Relaxed structures from a DFT study of an O vacancy near the interface of amorphous Al2O3 on amorphous InGa3Zn2O8

They can include metastable forms and reference structures, such as a clean host or a free molecule. Learned potentials proposed many of the starting structures, and made any amorphous part.

A reaction's end (Al52Ga30HIn10O157Zn20, charge +1), relaxed in r2SCAN:
270
Lattice="11 0 0 0 11 0 0 0 25.3497" pbc="T T T"
Ga 8.365 3.909 0.227
O 7.87 9.394 0.231
O 0.288 9.921 0.282
In 2.521 3.913 0.427
Zn 7.564 0.353 0.717
Zn 3.621 0.685 0.684
O 5.614 7.196 0.734
Ga 9.59 9.11 0.927
Ga 5.543 5.239 0.968
Ga 3.437 7.346 1.015
O 5.795 3.204 1.208
O 3.685 5.474 1.167
O 8.953 5.466 1.154
O 1.515 7.74 1.211
In 10.984 6.203 1.256
O 8.978 2.818 1.608
O 2.994 2.3 1.667
Zn 10.922 2.885 1.68
O 3.302 10.098 1.712
O 0.367 1.006 1.765
Zn 1.446 9.725 1.898
O 8.98 10.573 2.14
O 6.265 0.365 2.182
O 0.78 4.471 2.323
O 9.854 7.812 2.322
Ga 6.022 2.108 2.625
Zn 8.295 6.409 2.748
O 5.999 5.505 2.811
O 3.93 7.817 2.79
O 7.254 7.998 3.112
Ga 10.282 0.407 3.153
Zn 8.688 3.667 3.27
Ga 5.62 7.28 3.344
Ga 2.805 2.02 3.444
Ga 3.86 9.859 3.434
In 7.281 10.016 3.457
O 0.367 9.852 3.589
O 4.626 2.553 3.863
Zn 4.744 4.59 3.909
O 0.915 6.721 3.877
O 7.255 2.469 3.956
Ga 10.695 8.095 3.95
O 2.88 0.349 4.109
Ga 1.239 4.812 4.077
O 9.979 1.872 4.288
O 8.71 5.241 4.286
Zn 2.763 7.139 4.309
O 5.417 9.764 4.397
O 1.736 2.944 4.578
O 3.077 5.22 4.683
O 8.624 10.699 4.938
O 2.945 8.91 5.023
Zn 1.609 10.354 5.088
Ga 8.275 1.535 5.223
O 5.173 7.205 5.177
Ga 5.441 2.449 5.567
O 5.848 4.259 5.641
O 10.043 8.046 5.638
O 0.488 4.695 5.822
Zn 10.672 2.909 5.863
Ga 4.612 8.841 5.958
O 6.617 1.164 6.145
In 7.766 4.989 6.158
Zn 4.751 5.871 6.444
O 8.721 2.879 6.519
In 2.41 3.874 6.522
Zn 10.723 6.343 6.56
O 3.99 2.404 6.736
In 9.076 9.586 6.683
O 0.615 10.344 6.681
O 4.491 10.433 6.991
O 7.049 9.165 7.184
O 0.925 2.453 7.443
O 9.131 5.786 7.424
O 1.318 7.062 7.426
Ga 6.268 10.807 7.393
Zn 1.619 0.635 7.646
O 6.289 5.966 7.677
Ga 0.869 8.767 7.709
O 3.591 5.078 7.766
O 4.194 8.001 7.761
O 8.825 0.265 8.086
Ga 4.407 1.896 8.446
O 10.136 8.926 8.432
In 8 2.21 8.496
O 6.09 1.152 8.729
Zn 2.805 6.67 8.72
In 6.147 7.81 8.738
Ga 3.834 9.733 8.659
O 3.103 0.721 8.903
O 2.029 9.447 8.925
Ga 5.446 4.811 8.973
Ga 0.347 2.681 9.216
O 7.133 3.991 9.193
Zn 8.835 5.059 9.15
O 9.64 3.206 9.553
O 5.453 9.679 9.597
O 4.484 3.271 9.656
O 0.21 0.88 9.832
O 1.554 3.931 9.839
Ga 9.544 7.936 9.836
Ga 9.568 10.931 9.787
O 4.839 6.254 10.004
O 7.777 7.511 9.957
O 10.1 6.242 10.172
Zn 1.841 10.954 10.338
Zn 6.259 0.22 10.57
O 8.199 0.988 10.588
O 2.039 6.822 10.627
Ga 3.043 3.329 10.783
O 9.834 9.461 10.979
In 0.618 5.341 11.206
O 2.902 9.774 11.365
O 2.48 1.735 11.539
Zn 7.908 6.311 11.456
In 9.039 2.626 11.695
Ga 4.456 6.172 11.811
Ga 2.198 8.197 11.858
O 0.059 3.39 12.119
O 3.535 4.533 12.108
O 8.69 4.734 12.097
O 5.439 0.526 12.285
O 6.168 6.483 12.432
Zn 3.573 0.179 12.525
Ga 0.978 1.652 12.726
Ga 9.884 8.995 12.794
O 3.575 7.428 12.895
O 8.643 7.63 12.914
O 0.646 8.268 12.994
H 6.241 10.135 12.996
O 10.14 1.205 13.052
O 7.385 2.829 13.141
O 0.591 5.63 13.316
O 1.801 0.12 13.49
Ga 6.904 7.734 13.562
O 6.822 9.617 13.614
Al 8.109 4.335 13.697
Ga 6.265 1.5 13.769
Zn 3.474 3.58 13.765
Al 0.192 4.043 13.913
O 1.536 2.838 14.056
Al 0.626 7.055 14.315
O 9.766 9.884 14.399
O 4.861 2.471 14.466
O 9.56 3.853 14.592
O 7.497 5.658 14.74
Al 3.75 7.49 14.698
Ga 9.845 0.729 14.814
O 4.159 5.698 15.031
O 5.741 7.57 15.044
O 3.385 9.323 15.01
Al 2.029 10.533 15.108
Al 6.945 10.633 15.144
O 2.082 6.911 15.248
O 10.306 7.269 15.464
Al 5.829 5.79 15.636
O 3.09 3.603 15.833
Al 1.548 2.578 15.916
O 0.723 4.35 15.853
Al 2.505 5.282 15.911
Al 8.681 6.554 15.891
O 8.421 0.186 16.033
O 2.386 1.005 16.033
O 10.732 1.896 16.003
O 8.198 8.313 16.013
Al 9.959 9.004 16.023
O 0.687 9.767 16.042
Al 4.673 2.923 16.164
O 5.855 9.868 16.309
Al 9.916 3.581 16.404
O 5.877 4.185 16.499
Al 4.171 9.464 16.605
Al 6.516 8.232 16.744
O 8.184 2.799 16.933
O 9.024 5.134 16.905
O 6.843 6.424 17.103
O 4.274 7.777 17.088
Al 7.413 4.335 17.376
Al 8.116 1.163 17.519
O 4.488 1.937 17.577
O 3.022 10.232 17.593
O 2.638 5.459 17.65
O 1.67 2.628 17.835
Al 1.26 9.688 17.753
Al 2.83 1.058 17.903
O 10.273 9.142 18.077
O 10.409 3.491 18.222
Al 3.035 7.111 18.187
O 1.525 8.026 18.22
O 6.666 0.58 18.311
Al 1.334 4.405 18.407
O 6.922 8.573 18.438
O 1.047 0.255 18.587
O 9.501 0.845 18.557
Al 0.056 1.844 18.567
O 0.212 5.761 18.572
Al 7.352 6.872 18.912
Al 10.879 7.467 18.937
Al 9.57 5.079 18.962
O 9.1 6.899 19.013
O 7.617 4.8 19.068
Al 5.292 1.571 19.17
Al 6.497 10.072 19.412
Al 9.577 10.254 19.368
O 3.566 0.977 19.624
O 4.846 9.38 19.688
O 3.576 6.858 19.82
O 6.085 2.941 20.1
O 1.996 4.3 20.108
O 6.068 6.469 20.065
O 8.085 10.059 20.238
O 0.602 1.928 20.275
Al 1.102 0.179 20.496
Al 6.248 4.731 20.526
O 5.859 0.496 20.612
O 2.237 9.79 20.592
O 9.889 4.749 20.683
O 0.308 7.526 20.659
Al 5.024 7.863 20.676
Al 3.912 10.525 20.678
O 10.571 10.329 20.782
Al 3.056 5.549 20.859
Al 1.417 3.068 21.275
O 4.482 4.628 21.386
Al 6.681 1.858 21.477
Al 1.847 8.193 21.548
Al 0.15 5.87 21.554
O 6.379 8.585 21.636
O 3.7 8.238 21.915
Al 7.726 9.585 21.917
O 8.359 2.373 21.972
O 7.287 4.912 22.028
O 1.904 6.295 21.957
Al 8.975 4.247 22.154
O 1.123 0.426 22.29
O 2.795 2.474 22.26
O 0.512 4.021 22.409
O 4.039 10.974 22.48
Al 10.739 10.201 22.612
Al 4.236 3.423 22.669
O 9.215 9.078 22.738
O 5.729 2.493 22.838
O 9.875 6.067 22.774
O 7.216 0.115 22.863
O 0.928 8.854 23.047
Al 2.597 0.848 23.059
O 5.087 6.403 23.425
Al 8.544 1.383 23.465
Al 6.664 5.789 23.453
Al 4.299 7.925 23.513
Al 5.487 10.822 23.539
Al 9.332 7.495 23.571
O 10.047 0.504 23.88
O 9.332 3.795 23.945
Al 0.096 3.999 24.085
O 7.663 7.131 24.061
O 5.466 9.163 24.164
O 4.117 3.514 24.427
O 2.174 0.576 24.711
O 2.965 8.025 24.657
Al 5.774 2.627 24.77
O 6.698 4.593 24.828
Al 1.141 8.405 24.794
O 5.19 0.894 24.903
O 7.597 1.944 24.867
O 0.98 5.196 25.009
O 10.355 7.723 25.002
O 0.572 2.621 25.086
Al 6.659 8.214 25.088
Al 0.462 0.776 25.237

A reaction's end (Al52Ga30HIn10O157Zn20, charge +1), relaxed in r2SCAN:
270
Lattice="11 0 0 0 11 0 0 0 25.3497" pbc="T T T"
Ga 8.376 3.907 0.235
O 7.894 9.395 0.225
O 0.309 9.923 0.281
In 2.536 3.905 0.438
Zn 7.611 0.358 0.713
Zn 3.648 0.67 0.675
O 5.621 7.202 0.726
Ga 9.61 9.097 0.929
Ga 5.558 5.242 0.959
Ga 3.454 7.346 1.01
O 5.828 3.197 1.21
O 3.701 5.473 1.164
O 8.972 5.455 1.165
O 1.531 7.736 1.205
In 0.004 6.193 1.256
O 8.975 2.805 1.62
O 3.027 2.286 1.666
Zn 10.919 2.879 1.689
O 3.324 10.098 1.72
O 0.389 1.003 1.766
Zn 1.47 9.713 1.899
O 9.003 10.558 2.142
O 6.288 0.341 2.155
O 0.809 4.453 2.318
O 9.872 7.792 2.317
Ga 6.038 2.077 2.615
O 6.014 5.496 2.802
Zn 8.312 6.38 2.772
O 3.944 7.814 2.791
Ga 10.314 0.381 3.149
O 7.269 7.98 3.108
Zn 8.679 3.621 3.3
Ga 5.632 7.269 3.342
Ga 2.827 1.98 3.438
Ga 3.866 9.84 3.449
In 7.292 10 3.451
O 0.387 9.824 3.59
O 4.649 2.505 3.865
Zn 4.773 4.542 3.887
O 0.948 6.695 3.874
Ga 10.719 8.064 3.943
O 7.258 2.392 3.982
O 2.862 0.316 4.12
Ga 1.278 4.786 4.075
O 9.995 1.83 4.29
O 8.709 5.198 4.307
Zn 2.794 7.118 4.32
O 5.429 9.773 4.407
O 1.764 2.915 4.568
O 3.114 5.191 4.667
O 2.963 8.89 5.043
O 8.627 10.645 4.955
Zn 1.607 10.316 5.122
Ga 8.309 1.48 5.249
O 5.181 7.207 5.171
Ga 5.495 2.404 5.565
O 5.88 4.224 5.616
O 10.03 7.963 5.609
O 0.524 4.649 5.82
Zn 10.697 2.871 5.86
Ga 4.633 8.834 5.979
O 6.672 1.148 6.229
In 7.781 4.953 6.197
Zn 4.766 5.829 6.385
O 8.769 2.829 6.531
In 2.444 3.784 6.514
Zn 10.744 6.29 6.54
O 4.051 2.357 6.742
In 9.082 9.497 6.678
O 0.559 10.249 6.685
O 4.538 10.407 7.032
O 7.054 9.093 7.218
O 0.945 2.372 7.433
O 1.336 6.991 7.441
O 9.166 5.75 7.455
Ga 6.317 10.752 7.455
O 6.279 5.956 7.647
Zn 1.564 0.518 7.715
O 3.624 5.024 7.719
Ga 0.857 8.683 7.736
O 4.185 7.991 7.781
O 8.809 0.159 8.111
O 10.102 8.74 8.413
Ga 4.452 1.819 8.452
In 7.987 2.117 8.485
Zn 2.86 6.632 8.694
Ga 3.841 9.716 8.698
O 6.109 1.06 8.808
In 6.124 7.758 8.773
O 3.117 0.681 8.912
Ga 5.404 4.762 8.894
O 2.003 9.467 8.898
O 7.099 3.923 9.038
Zn 8.793 4.961 9.132
Ga 0.346 2.633 9.189
O 9.628 3.125 9.553
O 4.481 3.231 9.629
O 5.448 9.613 9.674
O 0.188 0.809 9.792
O 1.55 3.898 9.803
Ga 9.444 7.775 9.804
Ga 9.549 10.83 9.808
O 4.74 6.189 9.948
O 7.705 7.29 10.004
O 9.947 6.09 10.359
Zn 1.847 10.959 10.363
O 8.22 0.89 10.645
O 1.987 6.861 10.591
Zn 6.282 0.085 10.745
Ga 3.046 3.288 10.747
O 9.757 9.306 10.929
In 0.68 5.342 11.182
O 2.919 9.75 11.345
O 2.439 1.709 11.474
Zn 7.937 6.03 11.532
In 9.152 2.493 11.674
Ga 4.405 6.116 11.765
Ga 2.152 8.205 11.864
O 0.031 3.503 12.121
O 3.509 4.474 12.105
O 8.102 4.232 12.164
O 5.394 0.845 12.279
O 6.107 6.346 12.393
Zn 3.664 0.135 12.486
Ga 9.772 8.796 12.723
Ga 1.087 1.627 12.77
O 3.546 7.401 12.848
O 10.302 1.184 13.002
O 8.653 7.322 12.954
O 0.616 8.316 13.024
O 6.981 9.508 13.197
O 0.639 5.719 13.313
Ga 6.794 7.74 13.32
O 1.944 0.125 13.474
Zn 3.672 3.527 13.771
O 7.972 2.216 13.885
Al 8.075 4.043 13.893
Al 0.287 4.118 13.862
Ga 6.249 1.106 13.967
O 1.607 2.891 14.026
O 9.54 9.86 14.204
Al 0.602 7.112 14.369
O 5.181 2.564 14.551
O 9.686 4.011 14.595
Al 3.742 7.487 14.632
Al 7.778 10.083 14.647
Ga 9.531 1.336 14.697
O 7.445 5.476 14.78
O 4.17 5.708 15.008
O 5.72 7.608 14.974
O 3.326 9.288 15.03
Al 2.016 10.56 15.095
O 2.088 6.929 15.264
O 10.22 7.403 15.48
Al 5.838 5.823 15.615
H 5.859 10.655 15.748
O 3.168 3.595 15.797
Al 8.601 6.603 15.818
O 8.06 8.571 15.82
Al 1.591 2.614 15.893
O 0.823 4.421 15.859
Al 2.548 5.288 15.899
Al 9.934 9.214 15.947
O 8.655 0.149 15.993
O 2.388 1.024 16.026
O 10.746 2.058 15.951
O 0.645 9.829 15.987
Al 4.758 2.987 16.222
Al 10.052 3.737 16.405
O 5.661 9.946 16.429
Al 4.015 9.403 16.649
O 5.85 4.313 16.661
Al 6.438 8.314 16.687
O 8.207 2.81 16.85
O 9.059 5.204 16.882
O 6.975 6.572 16.989
O 4.325 7.764 17.141
Al 8.153 1.155 17.431
Al 7.477 4.335 17.355
O 4.498 1.95 17.578
O 2.678 5.461 17.648
O 2.936 10.25 17.613
Al 1.177 9.727 17.735
O 1.684 2.663 17.823
Al 2.826 1.086 17.901
O 10.285 9.213 18.077
O 10.434 3.554 18.221
Al 3.029 7.111 18.197
O 1.529 8.059 18.173
O 6.703 0.62 18.263
Al 1.361 4.439 18.414
O 6.94 8.647 18.366
O 1.019 0.302 18.586
O 9.494 0.909 18.555
Al 0.053 1.895 18.572
O 0.241 5.804 18.567
Al 7.383 6.953 18.854
Al 10.898 7.512 18.921
O 7.657 4.858 19.027
Al 9.588 5.143 18.962
O 9.126 6.964 19.005
Al 5.319 1.606 19.154
Al 6.518 10.129 19.366
Al 9.582 10.319 19.37
O 3.582 0.997 19.615
O 4.878 9.416 19.687
O 3.57 6.893 19.832
O 6.084 6.516 19.989
O 6.111 2.993 20.07
O 2.01 4.332 20.116
O 8.089 10.063 20.221
O 0.612 1.97 20.275
Al 1.107 0.215 20.492
Al 6.275 4.783 20.489
O 5.905 0.548 20.578
O 0.337 7.56 20.644
O 2.239 9.817 20.581
O 9.907 4.791 20.674
Al 5.045 7.893 20.667
Al 3.911 10.544 20.664
O 10.57 10.378 20.788
Al 3.069 5.578 20.873
Al 1.43 3.099 21.283
O 4.506 4.663 21.376
Al 6.705 1.916 21.451
Al 0.165 5.907 21.549
Al 1.865 8.223 21.544
O 6.399 8.572 21.647
O 3.718 8.271 21.91
Al 7.739 9.591 21.903
O 8.381 2.401 21.97
O 7.305 4.95 22.004
O 1.914 6.322 21.968
Al 9.002 4.29 22.156
O 1.145 0.455 22.285
O 2.815 2.508 22.26
O 0.508 4.039 22.411
O 4.064 0.002 22.458
Al 10.753 10.223 22.612
Al 4.26 3.457 22.666
O 9.23 9.091 22.728
O 5.752 2.524 22.822
O 9.881 6.094 22.76
O 7.234 0.118 22.853
O 0.945 8.878 23.043
Al 2.622 0.874 23.053
Al 8.554 1.384 23.449
Al 6.676 5.801 23.446
O 5.096 6.414 23.415
Al 4.315 7.941 23.507
Al 5.508 10.834 23.524
Al 9.338 7.514 23.57
O 10.062 0.513 23.875
O 9.344 3.831 23.952
Al 0.109 4.002 24.092
O 7.674 7.138 24.065
O 5.48 9.178 24.162
O 4.137 3.528 24.427
O 2.195 0.586 24.702
O 2.98 8.033 24.651
Al 5.792 2.637 24.763
O 6.708 4.599 24.821
Al 1.157 8.41 24.789
O 5.2 0.909 24.881
O 7.618 1.949 24.857
O 1.002 5.195 25.01
O 10.372 7.725 24.995
O 0.578 2.622 25.091
Al 6.671 8.226 25.089
Al 0.484 0.776 25.238

A reaction's end (Al52Ga30HIn10O157Zn20, charge +1), relaxed in r2SCAN:
270
Lattice="11 0 0 0 11 0 0 0 25.3497" pbc="T T T"
Ga 8.372 3.906 0.229
O 7.884 9.392 0.219
O 0.294 9.917 0.284
In 2.527 3.905 0.436
Zn 7.583 0.348 0.713
Zn 3.628 0.675 0.675
O 5.62 7.199 0.725
Ga 9.597 9.099 0.928
Ga 5.553 5.244 0.959
Ga 3.438 7.343 1.014
O 5.809 3.199 1.209
O 3.694 5.472 1.163
O 8.955 5.463 1.156
In 10.986 6.196 1.247
O 1.518 7.734 1.205
O 8.975 2.817 1.619
O 3.004 2.288 1.669
Zn 10.92 2.879 1.69
O 3.3 10.109 1.73
O 0.372 1 1.765
Zn 1.449 9.709 1.906
O 8.985 10.559 2.142
O 6.275 0.35 2.167
O 0.79 4.466 2.318
O 9.86 7.797 2.319
Ga 6.027 2.089 2.616
O 6.005 5.506 2.803
Zn 8.297 6.396 2.762
O 3.93 7.82 2.788
Ga 10.295 0.385 3.149
O 7.256 7.992 3.112
Zn 8.672 3.652 3.287
Ga 5.619 7.28 3.34
Ga 2.809 1.995 3.445
Ga 3.845 9.861 3.456
In 7.278 10.01 3.462
O 0.368 9.829 3.597
O 4.633 2.527 3.859
Zn 4.753 4.563 3.882
O 0.931 6.714 3.884
O 7.252 2.428 3.968
Ga 10.694 8.073 3.955
O 2.841 0.334 4.135
Ga 1.257 4.807 4.073
O 9.987 1.843 4.285
O 8.707 5.224 4.303
Zn 2.78 7.135 4.318
O 5.411 9.783 4.407
O 1.743 2.936 4.567
O 3.096 5.207 4.669
O 2.942 8.907 5.042
O 8.619 10.666 4.954
Zn 1.581 10.327 5.131
Ga 8.298 1.505 5.232
O 5.159 7.223 5.169
Ga 5.482 2.439 5.554
O 5.874 4.255 5.614
O 10.011 7.986 5.63
Zn 10.69 2.89 5.849
O 0.508 4.676 5.82
Ga 4.611 8.85 5.977
O 6.652 1.167 6.185
In 7.779 4.98 6.194
Zn 4.764 5.848 6.389
O 8.752 2.856 6.517
In 2.428 3.824 6.51
Zn 10.726 6.308 6.554
O 4.034 2.401 6.725
In 9.086 9.539 6.696
O 0.515 10.266 6.688
O 4.522 10.435 7.014
O 7.052 9.134 7.22
O 0.931 2.411 7.429
Ga 6.302 10.791 7.415
O 9.157 5.755 7.469
O 1.306 7.023 7.46
Zn 1.511 0.546 7.727
O 3.609 5.061 7.726
O 6.274 5.991 7.65
O 4.174 8.025 7.785
Ga 0.819 8.71 7.762
O 8.798 0.213 8.102
Ga 4.423 1.868 8.434
In 7.988 2.178 8.477
O 10.082 8.813 8.488
Zn 2.843 6.669 8.695
Ga 3.826 9.758 8.681
O 6.093 1.117 8.758
In 6.124 7.8 8.772
O 3.104 0.719 8.897
Ga 5.395 4.802 8.903
O 1.988 9.519 8.879
O 7.084 3.966 9.065
Ga 0.325 2.69 9.181
Zn 8.745 5.057 9.178
O 9.614 3.191 9.552
O 4.467 3.265 9.627
O 5.431 9.662 9.665
O 0.181 0.854 9.754
O 1.535 3.94 9.81
Ga 9.539 10.883 9.801
O 4.749 6.242 9.948
Ga 9.435 7.863 9.91
O 7.698 7.339 10.015
Zn 1.835 0.004 10.346
O 9.912 6.156 10.434
Zn 6.269 0.182 10.629
O 8.188 0.96 10.607
O 1.942 6.914 10.573
Ga 3.033 3.331 10.749
O 9.726 9.417 11.007
In 0.663 5.375 11.194
O 2.899 9.777 11.322
O 2.428 1.742 11.472
Zn 7.927 6.142 11.633
In 9.128 2.551 11.665
Ga 4.429 6.209 11.762
Ga 2.117 8.242 11.856
O 10.989 3.537 12.12
O 3.503 4.565 12.058
O 5.353 0.885 12.189
O 8.049 4.293 12.183
O 6.109 6.583 12.399
Zn 3.625 0.155 12.465
Ga 1.066 1.63 12.76
O 3.505 7.438 12.847
Ga 9.775 9.003 12.845
O 10.281 1.153 12.89
O 8.597 7.559 12.981
O 0.596 8.347 13.033
O 0.639 5.716 13.324
Ga 6.782 7.953 13.408
O 1.929 0.123 13.476
O 6.904 9.739 13.592
Ga 6.177 1.409 13.74
O 7.919 2.153 13.773
Zn 3.599 3.74 13.779
Al 8.031 4.005 13.902
Al 0.236 4.117 13.877
O 1.574 2.899 14.001
O 5.2 2.84 14.444
Al 0.606 7.121 14.352
O 9.681 10.005 14.394
Ga 9.555 0.977 14.628
O 9.632 3.989 14.588
Al 3.732 7.489 14.628
O 7.435 5.449 14.796
O 4.12 5.676 14.945
H 6.028 0.545 15.023
O 5.705 7.543 15.002
O 3.392 9.297 15.014
Al 2.039 10.525 15.095
O 2.08 6.94 15.276
Al 7.213 10.096 15.27
O 10.224 7.358 15.452
Al 5.806 5.77 15.553
O 3.121 3.58 15.79
O 0.778 4.385 15.844
Al 8.592 6.6 15.849
O 10.677 1.97 15.872
Al 1.54 2.584 15.861
Al 2.49 5.276 15.896
O 8.348 0.273 15.998
O 2.373 1.013 16.001
O 8.088 8.485 15.968
Al 9.971 9.107 16.001
O 0.712 9.742 16.007
Al 4.729 3 16.18
Al 9.95 3.651 16.387
O 5.853 9.803 16.39
Al 4.168 9.461 16.6
O 5.788 4.318 16.664
O 8.149 2.883 16.89
O 9.074 5.207 16.901
Al 6.351 8.153 16.864
O 6.951 6.457 17.056
O 4.365 7.78 17.162
Al 7.422 4.445 17.356
Al 8.087 1.23 17.478
O 4.506 1.937 17.531
O 2.678 5.456 17.632
O 3.016 10.246 17.564
Al 1.259 9.699 17.727
O 1.667 2.636 17.796
Al 2.838 1.077 17.864
O 10.282 9.179 18.045
O 10.42 3.512 18.197
Al 3.056 7.105 18.191
O 1.553 8.041 18.204
O 6.676 0.605 18.316
Al 1.367 4.412 18.398
O 9.493 0.887 18.508
O 6.938 8.547 18.495
O 1.043 0.267 18.563
Al 0.057 1.863 18.552
O 0.257 5.775 18.568
Al 9.606 5.104 18.945
Al 10.916 7.485 18.931
Al 7.416 6.877 18.974
O 9.156 6.931 19.047
Al 5.303 1.591 19.144
O 7.652 4.86 19.065
Al 9.582 10.3 19.337
Al 6.505 10.088 19.41
O 3.573 1.003 19.588
O 4.848 9.399 19.677
O 3.582 6.861 19.826
O 6.107 2.957 20.082
O 2.019 4.299 20.101
O 6.075 6.475 20.069
O 8.098 10.108 20.227
O 0.612 1.942 20.254
Al 1.114 0.19 20.474
Al 6.255 4.739 20.526
O 5.844 0.515 20.607
O 2.259 9.812 20.585
O 9.917 4.757 20.667
O 0.349 7.544 20.651
Al 5.036 7.881 20.667
Al 3.932 10.563 20.66
O 10.58 10.343 20.755
Al 3.069 5.551 20.866
Al 1.424 3.073 21.269
O 4.495 4.628 21.388
Al 6.69 1.871 21.466
Al 0.167 5.885 21.545
Al 1.872 8.209 21.544
O 6.401 8.607 21.608
O 3.716 8.241 21.914
Al 7.745 9.606 21.9
O 8.371 2.381 21.965
O 7.305 4.918 22.021
O 1.916 6.294 21.963
Al 8.999 4.259 22.145
O 1.125 0.442 22.271
O 2.803 2.478 22.255
O 0.511 4.014 22.406
O 4.045 10.984 22.472
Al 10.75 10.211 22.593
Al 4.244 3.424 22.671
O 9.229 9.085 22.719
O 5.741 2.501 22.832
O 9.882 6.079 22.753
O 7.224 0.125 22.851
O 0.944 8.869 23.039
Al 2.599 0.85 23.051
Al 6.677 5.787 23.448
O 5.101 6.406 23.419
Al 8.554 1.389 23.457
Al 4.307 7.925 23.513
Al 5.495 10.826 23.528
Al 9.339 7.504 23.558
O 10.056 0.505 23.871
O 9.341 3.807 23.945
Al 0.106 3.99 24.085
O 7.673 7.133 24.051
O 5.478 9.165 24.151
O 4.123 3.511 24.429
O 2.177 0.57 24.702
O 2.973 8.029 24.656
Al 5.783 2.626 24.769
O 6.705 4.592 24.825
Al 1.148 8.409 24.788
O 5.196 0.894 24.895
O 7.609 1.944 24.864
O 0.99 5.189 25.005
O 10.363 7.721 24.99
O 0.574 2.615 25.092
Al 6.668 8.216 25.079
Al 0.468 0.77 25.238
